Relaxed surfaces of TbSbTe (Pnma)

Miller indices refer to the conventional cell with roughly a = 18.4 Å, b = 4.2 Å, c = 4.2 Å. A slab's termination, or an adsorbate's site, needn't be the most stable one. Unless it was free, the lattice is the bulk crystal's, which may come from another functional.

A (100) slab (4 Sb, 4 Tb and 4 Te atoms), relaxed in r2SCAN:
12
Lattice="4.268 0 0 0 4.2764 0 0 0 31.7412" pbc="T T F"
Te 1.07 3.207 7.594
Tb 3.2 1.069 8.643
Sb 1.069 1.069 11.202
Sb 3.201 3.207 11.203
Tb 1.065 3.207 13.781
Te 3.199 1.069 14.716
Te 1.065 3.207 17.025
Tb 3.199 1.069 17.961
Sb 1.067 1.069 20.538
Sb 3.203 3.207 20.539
Tb 1.066 3.207 23.098
Te 3.204 1.069 24.147

A (211) slab (16 Sb, 16 Tb and 16 Te atoms), relaxed in r2SCAN:
48
Lattice="6.0418 0 0 0.0119 19.6197 0 0 0 25.3413" pbc="T T F"
Te 3.011 2.784 7.805
Te 6.041 12.593 7.806
Tb 6.03 1.987 8.124
Tb 3.019 11.796 8.125
Sb 1.441 8.853 8.392
Sb 4.593 8.855 8.394
Sb 1.581 18.659 8.386
Sb 4.472 18.663 8.398
Te 6.033 5.045 8.62
Te 3.021 14.854 8.622
Tb 3.012 5.826 9.077
Tb 6.042 15.635 9.077
Tb 3.007 1.046 10.59
Tb 6.038 10.857 10.592
Te 6.029 1.936 11.029
Te 3.018 11.746 11.031
Sb 1.548 7.979 11.097
Sb 4.482 7.979 11.098
Sb 1.464 17.79 11.094
Sb 4.573 17.789 11.102
Te 3.01 4.142 11.593
Te 6.041 13.952 11.594
Tb 6.031 5.092 11.788
Tb 3.021 14.903 11.789
Tb 6.023 0.065 13.553
Tb 3.013 9.876 13.553
Te 3.003 1.016 13.747
Te 6.035 10.827 13.748
Sb 1.455 6.99 14.245
Sb 4.563 6.99 14.243
Sb 1.551 16.798 14.247
Sb 4.483 16.799 14.24
Te 6.027 3.222 14.311
Te 3.016 13.033 14.312
Tb 3.006 4.112 14.75
Tb 6.037 13.922 14.751
Tb 6.032 9.142 16.264
Tb 3.015 18.953 16.264
Te 6.024 0.114 16.72
Te 3.012 9.924 16.721
Sb 1.562 6.116 16.949
Sb 4.452 6.113 16.947
Sb 4.585 15.925 16.943
Sb 1.434 15.929 16.955
Tb 6.026 3.172 17.217
Tb 3.014 12.981 17.217
Te 3.004 2.375 17.535
Te 6.034 12.184 17.536

A (111) slab (32 Sb, 32 Tb and 32 Te atoms), relaxed in r2SCAN:
96
Lattice="12.0836 0 0 -3.0149 18.9091 0 0 0 27.3707" pbc="T T F"
Sb -1.598 18.364 7.873
Sb 7.615 18.365 7.875
Te 3.008 12.298 8.166
Te 9.05 12.367 8.171
Tb -0.026 11.616 8.613
Tb 6.041 11.607 8.606
Te 0.022 14.732 8.635
Te 5.995 14.728 8.634
Tb 9.05 15.572 8.958
Sb 1.562 8.748 9.249
Sb 4.452 8.732 9.217
Tb 3.01 15.278 9.153
Sb 7.608 8.753 9.265
Sb 10.489 8.766 9.298
Te 6.026 2.607 9.509
Te -0.017 2.799 9.66
Tb 2.955 1.844 9.799
Tb 9.095 1.846 9.802
Te 3.007 4.995 9.965
Te 9.044 5.001 9.97
Tb 6.027 5.824 10.319
Tb -0.019 5.886 10.349
Sb 1.498 17.915 10.681
Sb 4.521 17.915 10.679
Sb -1.538 17.952 10.678
Sb 7.556 17.952 10.681
Tb 3.01 10.987 11.175
Tb 9.047 11.038 11.186
Te -0.013 11.966 11.498
Te 6.028 11.961 11.491
Te 9.05 14.234 11.718
Te 3.008 14.158 11.811
Tb -0.04 15.17 11.81
Tb 6.057 15.169 11.809
Sb 4.564 8.242 12.026
Sb 1.452 8.261 12.065
Sb 7.491 8.254 12.06
Sb 10.603 8.273 12.099
Tb 6.026 1.342 12.504
Tb -0.017 1.35 12.49
Te 3.006 2.266 12.75
Te 9.044 2.269 12.752
Te 6.027 4.532 13.055
Te -0.018 4.563 13.083
Tb 3.006 5.497 13.094
Tb 9.045 5.505 13.102
Sb 1.491 17.48 13.542
Sb 4.527 17.48 13.542
Sb -1.515 17.443 13.828
Sb 7.532 17.443 13.829
Tb -0.015 10.517 14.277
Tb 6.03 10.509 14.269
Te 3.01 11.45 14.288
Te 9.047 11.481 14.315
Te -0.015 13.748 14.621
Te 6.031 13.745 14.618
Tb 3.009 14.663 14.881
Tb 9.049 14.671 14.867
Sb 4.472 7.741 15.272
Sb 1.539 7.752 15.306
Sb 7.584 7.759 15.311
Sb 10.511 7.771 15.344
Tb 3.031 0.843 15.561
Tb 9.018 0.844 15.562
Te -0.017 1.855 15.559
Te 6.025 1.78 15.653
Te 3.004 4.048 15.873
Te 9.047 4.052 15.879
Tb -0.018 5.027 16.195
Tb 6.028 4.976 16.185
Sb -1.522 17.008 16.69
Sb 1.514 16.971 16.692
Sb 4.504 16.971 16.69
Sb 7.539 17.007 16.692
Tb 3.01 10.128 17.022
Tb 9.047 10.19 17.052
Te -0.016 11.018 17.406
Te 6.031 11.012 17.401
Tb 0.036 14.169 17.571
Tb 5.98 14.167 17.569
Te 3.008 13.215 17.711
Te 9.049 13.406 17.862
Sb 4.586 7.247 18.073
Sb 1.43 7.266 18.121
Sb 7.467 7.26 18.105
Tb -0.018 0.736 18.218
Sb 10.623 7.281 18.153
Tb 6.025 0.442 18.412
Te 2.969 1.281 18.736
Te 9.08 1.285 18.737
Tb 3.018 4.398 18.758
Tb 9.033 4.406 18.765
Te 6.025 3.646 19.199
Te -0.017 3.715 19.205
Sb 1.574 16.558 19.498
Sb 4.444 16.558 19.496

A (111) slab (32 Sb, 32 Tb and 32 Te atoms), relaxed in r2SCAN:
96
Lattice="12.0836 0 0 -3.0149 18.9091 0 0 0 27.3774" pbc="T T F"
Sb 7.609 8.56 7.869
Sb 10.483 8.559 7.87
Te -0.02 2.642 8.175
Te 6.024 2.645 8.175
Tb 9.044 1.86 8.603
Tb 3.001 1.967 8.619
Te 3.002 5.128 8.589
Te 9.044 4.928 8.689
Tb -0.075 5.742 9.066
Tb 6.08 5.743 9.066
Sb 1.562 17.976 9.245
Sb 7.611 17.947 9.27
Sb -1.588 17.973 9.263
Sb 4.449 17.952 9.265
Te 0.02 11.917 9.58
Te 5.99 11.915 9.58
Tb 9.047 10.967 9.692
Tb 3.004 11.183 9.92
Te 9.049 14.174 9.965
Te 3.004 14.259 9.993
Tb -0.031 15.073 10.338
Tb 6.042 15.062 10.341
Sb 1.48 8.238 10.679
Sb 4.526 8.238 10.68
Sb 7.549 8.205 10.682
Sb 10.542 8.204 10.683
Tb -0.022 1.319 11.183
Tb 6.025 1.322 11.179
Te 3.001 2.284 11.501
Te 9.044 2.261 11.494
Te -0.019 4.498 11.768
Te 6.023 4.5 11.767
Tb 3.002 5.482 11.813
Tb 9.044 5.487 11.818
Sb -1.48 17.475 12.064
Sb 1.449 17.484 12.052
Sb 4.565 17.472 12.071
Sb 7.496 17.463 12.074
Tb -0.034 10.568 12.499
Tb 6.043 10.566 12.5
Te 9.047 11.451 12.711
Te 3.005 11.505 12.803
Te -0.016 13.766 13.071
Te 6.027 13.763 13.075
Tb 3.004 14.74 13.123
Tb 9.05 14.694 13.091
Sb 1.48 7.804 13.54
Sb 4.526 7.803 13.54
Sb 7.522 7.728 13.837
Sb 10.568 7.727 13.838
Tb 2.998 0.837 14.286
Tb 9.044 0.79 14.254
Te -0.02 1.764 14.306
Te 6.02 1.768 14.302
Te 9.043 4.025 14.574
Te 3.001 4.079 14.666
Tb -0.001 4.963 14.879
Tb 6.004 4.965 14.878
Sb -1.57 16.965 15.314
Sb 1.537 16.977 15.303
Sb 4.468 16.968 15.307
Sb 7.584 16.956 15.325
Tb 3.004 10.044 15.559
Tb 9.046 10.049 15.565
Te -0.017 11.032 15.61
Te 6.025 11.031 15.61
Te 9.047 13.247 15.877
Te 3.004 13.27 15.884
Tb -0.013 14.212 16.195
Tb 6.023 14.209 16.198
Sb 1.505 7.327 16.694
Sb 4.499 7.326 16.695
Sb 7.522 7.292 16.697
Sb 10.568 7.292 16.698
Tb -0.005 0.458 17.04
Tb 6.006 0.469 17.036
Te 9.044 1.272 17.384
Te 2.999 1.357 17.412
Tb 9.044 4.347 17.457
Tb 3.001 4.564 17.686
Te -0.056 3.613 17.798
Te 6.058 3.616 17.798
Sb -1.462 16.467 18.115
Sb 1.422 16.493 18.107
Sb 4.584 16.488 18.113
Sb 7.471 16.464 18.132
Tb 0.039 9.789 18.311
Tb 5.968 9.788 18.312
Te 3.003 10.603 18.688
Te 9.046 10.403 18.788
Tb 9.046 13.564 18.758
Tb 3.004 13.671 18.774
Te -0.016 12.889 19.203
Te 6.024 12.885 19.203
Sb 1.565 6.972 19.507
Sb 4.439 6.971 19.508
